Relaxed structures: P63/mmc Zr(0001) on Fm-3m Li2O(111)

1 cell of Zr(0001) on 1 of Li2O(111), with [1-210] along [10-1]; the film is strained by −0.3% and −0.3% in the plane and +0.2% along its normal. The learned potential PET-MAD placed the film on the substrate, for up to three pairs of terminations. DFT then relaxed up to 6 Å on each side of the interface, with the rest of the substrate held and the rest of the film rigid, and the same atoms of each slab alone.

The slab of Fm-3m Li2O(111) alone (14 Li and 7 O atoms), relaxed in r2SCAN+rVV10:
21
Lattice="3.2277 0 0 -1.6139 2.7953 0 0 0 30.24" pbc="T T F"
Li 0.002 1.861 6.619
O -1.611 2.794 7.246
Li 1.618 0.932 7.904
Li 1.614 2.793 9.216
O 1.619 0.931 9.873
Li 0.001 1.862 10.52
Li 1.614 0.932 11.825
O 0 1.864 12.484
Li 0 0 13.143
Li 0 1.864 14.461
O 0 0 15.12
Li 1.614 0.932 15.778
Li 0 0 17.096
O 1.614 0.932 17.755
Li 0 1.864 18.414
Li 1.614 0.932 19.724
O 0 1.864 20.381
Li -0.001 0.001 21.038
Li 0 1.865 22.354
O -0.001 0.001 23.018
Li 1.613 0.932 23.643

The strained slab of P63/mmc Zr(0001) alone (5 Zr atoms), relaxed in r2SCAN+rVV10:
5
Lattice="3.2277 0 0 -1.6139 2.7953 0 0 0 24" pbc="T T F"
Zr -1.592 2.784 6.953
Zr 0.015 1.857 9.367
Zr 0.006 0.002 11.996
Zr 0.008 1.865 14.606
Zr 1.615 2.787 17.036
